Relaxed structures: Pm-3n Nb3Ge(111) on C2/m In2Si2O7(010)

2 cells of Nb3Ge(111) on 3 of In2Si2O7(010), with [10-1] along [101]; the film is strained by +3.9% and −3.6% in the plane and +0.1% along its normal. The learned potential PET-MAD placed the film on the substrate, for up to three pairs of terminations. DFT then relaxed up to 6 Å on each side of the interface, with the rest of the substrate held and the rest of the film rigid, and the same atoms of each slab alone.

The interface (16 Ge, 30 In, 48 Nb, 105 O and 30 Si atoms), relaxed in r2SCAN+rVV10:
229
Lattice="3.2356 6.4791 0 -10.8768 6.4791 0 0 0 46.08" pbc="T T F"
O 0.711 1.803 6.743
O -6.887 4.679 6.741
O -2.183 4.679 6.741
O -5.461 8.283 6.743
O -0.757 8.283 6.743
O -8.356 11.158 6.741
In -5.441 3.241 6.852
In -0.737 3.241 6.852
In -6.909 9.721 6.852
O -8.525 6.48 7.845
O -3.821 6.48 7.845
O 0.883 6.48 7.845
Si -7.731 5.078 8.092
Si -3.026 5.078 8.092
Si 1.678 5.078 8.092
Si -9.32 7.881 8.092
Si -4.616 7.881 8.092
Si 0.088 7.881 8.092
O -1.916 2.439 8.367
O -4.26 4.042 8.367
O 0.444 4.042 8.367
O -8.089 8.919 8.367
O -3.385 8.919 8.367
O -5.728 10.521 8.367
O 0.632 1.422 9.446
O -6.808 5.057 9.447
O -2.104 5.057 9.447
O -5.54 7.901 9.446
O -0.836 7.901 9.446
O -8.276 11.536 9.447
In -5.44 3.241 9.943
In -0.736 3.241 9.943
In -6.909 9.72 9.943
In -0.001 0.001 10.858
In -6.173 6.48 10.858
In -1.469 6.48 10.858
O -1.404 1.713 11.212
O -4.771 4.766 11.214
O -0.067 4.766 11.214
O -7.577 8.192 11.212
O -2.873 8.192 11.212
O -6.239 11.245 11.214
Si -2.341 1.811 12.541
O -3.086 3.24 12.541
O 1.618 3.24 12.541
Si -3.831 4.668 12.541
Si 0.873 4.668 12.541
O -7.341 5.767 12.541
O -2.637 5.768 12.541
O 2.067 5.768 12.541
O -9.708 7.191 12.541
O -5.004 7.191 12.541
O -0.3 7.191 12.541
Si -8.514 8.29 12.541
Si -3.81 8.29 12.541
O -4.555 9.719 12.541
Si -5.3 11.147 12.541
O -1.419 1.716 13.887
O -4.754 4.764 13.887
O -0.05 4.764 13.887
O -7.592 8.195 13.887
O -2.888 8.195 13.887
O -6.222 11.243 13.887
In 0 0 14.201
In -6.173 6.479 14.201
In -1.468 6.479 14.201
In -5.438 3.24 15.191
In -0.734 3.24 15.191
In -6.907 9.719 15.191
O 0.685 1.524 15.505
O -6.857 4.955 15.505
O -2.153 4.955 15.505
O -5.488 8.003 15.505
O -0.784 8.003 15.505
O -8.326 11.434 15.505
O -1.903 2.528 16.852
O -4.27 3.951 16.852
O 0.434 3.951 16.852
Si -7.78 5.051 16.852
Si -3.076 5.051 16.852
Si 1.629 5.051 16.852
O -8.525 6.479 16.852
O -3.821 6.479 16.852
O 0.884 6.479 16.852
Si -9.27 7.908 16.852
Si -4.566 7.908 16.852
Si 0.138 7.908 16.852
O -8.075 9.007 16.852
O -3.371 9.007 16.852
O -5.738 10.43 16.852
O 0.685 1.524 18.198
O -6.857 4.955 18.198
O -2.153 4.955 18.198
O -5.488 8.003 18.198
O -0.784 8.003 18.198
O -8.326 11.434 18.198
In -5.438 3.24 18.512
In -0.734 3.24 18.512
In -6.907 9.719 18.512
In 0 0 19.502
In -6.173 6.479 19.502
In -1.468 6.479 19.502
O -1.419 1.716 19.816
O -4.754 4.764 19.816
O -0.05 4.764 19.816
O -7.592 8.195 19.816
O -2.888 8.195 19.816
O -6.222 11.243 19.816
Si -2.341 1.811 21.162
O -3.086 3.24 21.162
O 1.618 3.24 21.162
Si -3.831 4.668 21.162
Si 0.873 4.668 21.162
O -7.341 5.767 21.162
O -2.637 5.768 21.162
O 2.067 5.768 21.162
O -9.708 7.191 21.162
O -5.004 7.191 21.162
O -0.3 7.191 21.162
Si -8.514 8.29 21.162
Si -3.81 8.29 21.162
O -4.555 9.719 21.162
Si -5.3 11.147 21.162
O -1.431 1.702 22.498
O -4.756 4.752 22.491
O -0.026 4.812 22.504
O -7.591 8.23 22.518
O -2.905 8.189 22.513
O -6.242 11.211 22.503
In -6.178 6.479 22.849
In -1.481 6.518 22.831
In -7.621 12.932 22.784
In -0.72 3.266 23.705
In -5.443 3.244 23.816
O 0.689 1.584 23.976
O -6.888 4.769 23.999
In -6.903 9.755 23.976
O -2.08 4.958 24.149
O -0.808 8.134 24.104
O -8.186 11.469 24.225
O -5.7 8.061 24.272
O -4.076 6.386 24.686
O -8.47 6.392 24.95
O 0.864 6.593 24.999
O 0.433 4.054 25.341
Si -3.205 5.168 25.313
Si -9.255 7.746 25.251
Si 0.234 8.036 25.346
O -1.757 2.595 25.416
Si -7.784 4.977 25.356
Si 1.564 5.208 25.356
Si -4.535 7.782 25.364
O -4.237 3.927 25.519
O -3.292 8.808 25.517
O -8.214 8.948 25.585
O -5.672 10.351 25.684
O -6.743 5.166 26.587
O -10.199 7.532 26.561
O -2.624 5.733 26.716
O 2.128 5.273 26.889
O -5.025 7.428 26.943
O -0.384 8.075 26.86
In -0.42 3.172 27.043
In -2.142 9.583 27.263
In -8.26 9.416 27.683
Nb -6.155 5.912 28.319
Nb -3.438 6.57 28.355
Nb -10.523 6.877 28.444
Nb -5.514 8.885 28.402
Nb -2.491 2.052 28.559
Nb 0.982 5.617 28.578
Ge -5.372 11.533 29.379
Ge -1.552 4.839 29.5
Nb 0.325 2.696 29.83
Nb -4.319 4.412 29.911
Nb -7.709 7.696 29.923
Nb -3.377 9.114 29.881
Nb -0.789 7.503 30.054
Nb -7.986 10.959 30.085
Ge -5.11 7.072 30.692
Ge 1.923 7.087 30.759
Nb -2.402 3.196 31.441
Nb -6.785 4.908 31.421
Nb -6.112 9.724 31.381
Nb 0.262 4.821 31.486
Nb -2.52 6.49 31.499
Nb -9.52 6.594 31.468
Ge -8.788 9.222 32.177
Ge -1.753 9.194 32.242
Nb -6.948 7.044 32.845
Nb -0.551 2.183 32.915
Nb -4.232 5.387 32.929
Nb 0.114 7.031 32.917
Nb -4.394 8.685 32.93
Nb -8.04 11.879 32.923
Ge -1.546 4.859 33.683
Ge -5.367 11.338 33.683
Nb -3.197 2.669 34.424
Nb -5.925 4.332 34.413
Nb 1.131 4.332 34.413
Nb -9.607 7.551 34.396
Nb -2.551 7.552 34.396
Nb -7.018 9.148 34.424
Ge -5.174 7.014 35.154
Ge 1.882 7.014 35.154
Nb -0.611 3.208 35.891
Nb -3.364 4.873 35.89
Nb -7.786 6.513 35.927
Nb -0.73 6.513 35.927
Nb -4.431 9.687 35.891
Nb -7.185 11.352 35.89
Ge -8.819 9.162 36.578
Ge -1.763 9.162 36.578
Nb -2.364 2.133 37.419
Nb -5.921 5.306 37.401
Nb 1.135 5.306 37.401
Nb -10.441 7.069 37.401
Nb -3.384 7.069 37.401
Nb -6.185 8.612 37.419
Ge -1.57 4.848 37.938
Ge -5.391 11.327 37.938
Nb 0.26 2.84 38.753
Nb -4.084 4.168 38.773
Nb -8.003 7.482 38.775
Nb -0.946 7.482 38.775
Nb -3.561 9.319 38.753
Nb -7.905 10.647 38.773
Ge -5.199 6.986 39.374
Ge 1.857 6.986 39.374

The strained slab of Pm-3n Nb3Ge(111) alone (16 Ge and 48 Nb atoms), relaxed in r2SCAN+rVV10:
64
Lattice="3.2356 6.4791 0 -10.8768 6.4791 0 0 0 24" pbc="T T F"
Nb -6.051 5.861 6.631
Nb 1.005 5.86 6.631
Nb -10.537 6.897 6.638
Nb -3.481 6.897 6.638
Nb -1.928 2.262 6.656
Nb -5.749 8.741 6.656
Ge -1.506 4.971 7.327
Ge -5.327 11.45 7.327
Nb 0.405 2.698 7.934
Nb -3.416 9.177 7.934
Nb -4.253 4.542 7.959
Nb -7.719 7.717 7.965
Nb -0.662 7.717 7.965
Nb -8.073 11.021 7.959
Ge -5.121 7.151 8.84
Ge 1.936 7.151 8.839
Nb -2.332 3.305 9.387
Nb -6.762 4.942 9.429
Nb 0.294 4.942 9.429
Nb -9.515 6.602 9.428
Nb -2.459 6.602 9.428
Nb -6.152 9.784 9.387
Ge -8.763 9.275 10.22
Ge -1.706 9.275 10.22
Nb -0.522 2.3 10.929
Nb -4.2 5.476 10.934
Nb -6.942 7.125 10.898
Nb 0.114 7.125 10.898
Nb -4.343 8.78 10.929
Nb -8.02 11.956 10.934
Ge -1.523 4.938 11.68
Ge -5.344 11.417 11.68
Nb -3.174 2.748 12.421
Nb -5.902 4.412 12.41
Nb 1.154 4.412 12.41
Nb -9.585 7.631 12.393
Nb -2.528 7.631 12.393
Nb -6.995 9.227 12.421
Ge -5.151 7.094 13.151
Ge 1.905 7.094 13.151
Nb -0.588 3.288 13.889
Nb -3.342 4.953 13.887
Nb -7.763 6.593 13.924
Nb -0.707 6.593 13.924
Nb -4.409 9.767 13.889
Nb -7.162 11.432 13.887
Ge -8.796 9.242 14.575
Ge -1.74 9.242 14.575
Nb -2.342 2.213 15.416
Nb -5.898 5.385 15.398
Nb 1.158 5.385 15.398
Nb -10.418 7.148 15.398
Nb -3.362 7.148 15.398
Nb -6.162 8.692 15.416
Ge -1.547 4.927 15.935
Ge -5.368 11.406 15.935
Nb 0.283 2.919 16.75
Nb -4.061 4.247 16.77
Nb -7.98 7.562 16.773
Nb -0.924 7.562 16.773
Nb -3.538 9.398 16.75
Nb -7.882 10.726 16.77
Ge -5.176 7.066 17.372
Ge 1.88 7.066 17.372

The interface (16 Ge, 30 In, 48 Nb, 105 O and 30 Si atoms), relaxed in r2SCAN+rVV10:
229
Lattice="3.2356 6.4791 0 -10.8768 6.4791 0 0 0 46.08" pbc="T T F"
O 0.711 1.803 6.882
O -6.887 4.679 6.879
O -2.183 4.679 6.879
O -5.461 8.283 6.882
O -0.757 8.283 6.882
O -8.356 11.158 6.879
In -5.441 3.241 6.991
In -0.737 3.241 6.991
In -6.909 9.721 6.991
O -8.525 6.48 7.983
O -3.821 6.48 7.983
O 0.883 6.48 7.983
Si -7.731 5.078 8.23
Si -3.026 5.078 8.23
Si 1.678 5.078 8.23
Si -9.32 7.881 8.231
Si -4.616 7.881 8.231
Si 0.088 7.881 8.231
O -1.916 2.439 8.506
O -4.26 4.042 8.506
O 0.444 4.042 8.506
O -8.089 8.919 8.506
O -3.385 8.919 8.506
O -5.728 10.521 8.506
O 0.632 1.422 9.585
O -6.808 5.057 9.586
O -2.104 5.057 9.586
O -5.54 7.901 9.585
O -0.836 7.901 9.585
O -8.276 11.536 9.586
In -5.44 3.241 10.081
In -0.736 3.241 10.081
In -6.909 9.72 10.081
In -0.001 0.001 10.997
In -6.173 6.48 10.997
In -1.469 6.48 10.997
O -1.404 1.713 11.351
O -4.771 4.766 11.352
O -0.067 4.766 11.352
O -7.577 8.192 11.351
O -2.873 8.192 11.351
O -6.239 11.245 11.352
Si -2.341 1.811 12.68
O -3.086 3.24 12.68
O 1.618 3.24 12.68
Si -3.831 4.668 12.68
Si 0.873 4.668 12.68
O -7.341 5.767 12.68
O -2.637 5.768 12.68
O 2.067 5.768 12.68
O -9.708 7.191 12.68
O -5.004 7.191 12.68
O -0.3 7.191 12.68
Si -8.514 8.29 12.68
Si -3.81 8.29 12.68
O -4.555 9.719 12.68
Si -5.3 11.147 12.68
O -1.419 1.716 14.026
O -4.754 4.764 14.026
O -0.05 4.764 14.026
O -7.592 8.195 14.026
O -2.888 8.195 14.026
O -6.222 11.243 14.026
In 0 0 14.34
In -6.173 6.479 14.34
In -1.468 6.479 14.34
In -5.438 3.24 15.33
In -0.734 3.24 15.33
In -6.907 9.719 15.33
O 0.685 1.524 15.644
O -6.857 4.955 15.644
O -2.153 4.955 15.644
O -5.488 8.003 15.644
O -0.784 8.003 15.644
O -8.326 11.434 15.644
O -1.903 2.528 16.99
O -4.27 3.951 16.99
O 0.434 3.951 16.99
Si -7.78 5.051 16.99
Si -3.076 5.051 16.99
Si 1.629 5.051 16.99
O -8.525 6.479 16.99
O -3.821 6.479 16.99
O 0.884 6.479 16.99
Si -9.27 7.908 16.99
Si -4.566 7.908 16.99
Si 0.138 7.908 16.99
O -8.075 9.007 16.99
O -3.371 9.007 16.99
O -5.738 10.43 16.99
O 0.685 1.524 18.336
O -6.857 4.955 18.336
O -2.153 4.955 18.336
O -5.488 8.003 18.336
O -0.784 8.003 18.336
O -8.326 11.434 18.336
In -5.438 3.24 18.65
In -0.734 3.24 18.65
In -6.907 9.719 18.65
In 0 0 19.64
In -6.173 6.479 19.64
In -1.468 6.479 19.64
O -1.419 1.716 19.954
O -4.754 4.764 19.954
O -0.05 4.764 19.954
O -7.592 8.195 19.954
O -2.888 8.195 19.954
O -6.222 11.243 19.954
Si -2.341 1.811 21.3
O -3.086 3.24 21.3
O 1.618 3.24 21.3
Si -3.831 4.668 21.3
Si 0.873 4.668 21.3
O -7.341 5.767 21.3
O -2.637 5.768 21.3
O 2.067 5.768 21.3
O -9.708 7.191 21.3
O -5.004 7.191 21.3
O -0.3 7.191 21.3
Si -8.514 8.29 21.3
Si -3.81 8.29 21.3
O -4.555 9.719 21.3
Si -5.3 11.147 21.3
O -1.417 1.731 22.64
O -4.748 4.768 22.642
O -0.075 4.781 22.633
O -7.607 8.152 22.636
O -2.881 8.195 22.643
O -6.2 11.258 22.642
In -10.861 6.504 22.983
In -6.165 6.469 22.974
In -1.486 6.471 22.98
In -5.376 3.25 23.927
In -0.739 3.279 23.937
In -6.946 9.689 23.874
O 0.647 1.648 24.246
O -0.712 7.998 24.223
O -5.557 8.075 24.232
O -8.237 11.333 24.208
O -6.737 5.014 24.419
O -2.035 5.03 24.521
O -4.074 6.348 25.071
O 1.222 6.551 25.225
O -8.729 6.465 25.304
Si -4.496 7.851 25.436
O -5.68 10.37 25.431
Si 1.705 5.044 25.523
Si 0.325 7.855 25.461
O -3.197 8.815 25.473
O -1.862 2.597 25.614
O -4.265 3.832 25.638
O 0.442 4.044 25.557
Si -7.878 5.13 25.57
Si -3.249 5.088 25.63
Si -9.299 7.952 25.585
O -8.035 8.966 25.637
O -0.48 7.631 26.88
O 0.672 1.506 26.962
O 2.453 4.925 26.963
O -5.001 7.956 26.98
O -7.461 5.073 27.135
O -2.926 5.384 27.238
In -6.548 9.704 27.183
In -0.726 3.455 27.271
In -2.117 9.136 27.292
Ge 0.49 7.956 28.566
Ge -7.199 7.81 28.759
Nb 0.029 1.077 28.864
Nb -8.381 5.534 28.873
Nb -1.589 5.695 28.921
Nb -4.261 7.571 28.91
Nb -8.24 11.213 28.944
Nb -4.222 4.711 28.976
Ge 0.337 3.756 30
Ge -3.463 10.251 29.982
Nb -1.655 8.029 30.3
Nb -6.22 9.792 30.296
Nb -2.402 3.374 30.421
Nb 1.174 6.483 30.535
Nb -5.914 6.504 30.56
Nb -8.831 8.066 30.639
Ge -3.291 5.968 31.242
Ge -7.086 12.364 31.234
Nb -4.363 8.615 31.925
Nb -0.557 2.134 31.96
Nb -4.905 3.741 31.951
Nb -7.709 5.405 31.991
Nb -0.69 5.433 31.964
Nb -8.727 10.276 31.995
Ge -6.937 8.072 32.737
Ge 0.093 8.055 32.683
Nb -2.396 4.251 33.417
Nb -5.113 5.914 33.424
Nb 1.922 5.916 33.421
Nb -2.52 7.553 33.419
Nb -6.194 10.741 33.447
Nb -9.595 7.558 33.455
Ge 0.296 3.724 34.19
Ge -3.525 10.203 34.19
Nb -1.343 1.546 34.927
Nb -4.088 3.199 34.926
Nb -7.761 6.397 34.906
Nb -0.705 6.397 34.906
Nb -5.163 8.025 34.927
Nb -7.909 9.678 34.926
Ge -3.335 5.879 35.631
Ge -7.156 12.358 35.631
Nb -1.507 3.764 36.412
Nb -9.653 8.552 36.415
Nb -2.597 8.552 36.415
Nb -5.328 10.243 36.412
Nb -5.929 5.35 36.45
Nb 1.127 5.35 36.45
Ge -6.971 8.011 36.999
Ge 0.085 8.011 36.999
Nb -0.531 0.979 37.937
Nb -4.045 4.152 37.918
Nb -4.352 7.458 37.937
Nb -7.865 10.631 37.918
Nb -8.643 5.95 37.951
Nb -1.587 5.95 37.951
Ge 0.283 3.703 38.5
Ge -3.538 10.182 38.5
Nb -2.235 2.879 39.239
Nb -6.278 6.415 39.205
Nb 0.779 6.415 39.205
Nb -8.643 8.244 39.213
Nb -1.587 8.244 39.213
Nb -6.056 9.358 39.239

The strained slab of Pm-3n Nb3Ge(111) alone (16 Ge and 48 Nb atoms), relaxed in r2SCAN+rVV10:
64
Lattice="3.2356 6.4791 0 -10.8768 6.4791 0 0 0 24" pbc="T T F"
Ge -6.778 8.114 6.655
Ge 0.278 8.114 6.656
Nb -0.206 1.138 7.24
Nb -4.101 4.617 7.239
Nb -4.027 7.617 7.24
Nb -7.921 11.096 7.239
Nb -8.481 5.736 7.278
Nb -1.425 5.736 7.278
Ge 0.458 3.767 8.015
Ge -3.362 10.246 8.015
Nb -2.284 3.361 8.574
Nb -5.795 6.502 8.614
Nb 1.261 6.502 8.614
Nb -8.618 8.032 8.585
Nb -1.561 8.033 8.585
Nb -6.104 9.84 8.574
Ge -3.19 5.963 9.444
Ge -7.011 12.442 9.444
Nb -0.411 2.124 10.056
Nb -4.809 3.757 10.094
Nb -7.582 5.417 10.092
Nb -0.525 5.417 10.092
Nb -4.231 8.603 10.056
Nb -8.63 10.236 10.094
Ge -6.836 8.082 10.862
Ge 0.221 8.082 10.862
Nb -5.013 5.94 11.548
Nb 2.043 5.94 11.548
Nb -2.26 4.285 11.585
Nb -9.467 7.585 11.573
Nb -2.411 7.586 11.573
Nb -6.081 10.764 11.585
Ge 0.413 3.746 12.327
Ge -3.408 10.225 12.327
Nb -7.644 6.419 13.043
Nb -0.588 6.419 13.043
Nb -1.226 1.568 13.063
Nb -3.971 3.221 13.063
Nb -5.046 8.047 13.063
Nb -7.792 9.7 13.063
Ge -3.218 5.901 13.768
Ge -7.039 12.38 13.768
Nb -1.39 3.786 14.548
Nb -5.211 10.265 14.548
Nb -5.812 5.372 14.587
Nb 1.244 5.372 14.587
Nb -9.536 8.573 14.552
Nb -2.48 8.573 14.552
Ge -6.854 8.033 15.136
Ge 0.203 8.033 15.136
Nb -0.414 1.001 16.074
Nb -3.928 4.174 16.055
Nb -8.526 5.972 16.088
Nb -1.47 5.972 16.088
Nb -4.235 7.48 16.074
Nb -7.748 10.653 16.055
Ge 0.4 3.725 16.637
Ge -3.421 10.204 16.637
Nb -6.161 6.437 17.341
Nb 0.896 6.437 17.341
Nb -8.526 8.266 17.349
Nb -1.47 8.266 17.349
Nb -2.118 2.901 17.375
Nb -5.939 9.38 17.375
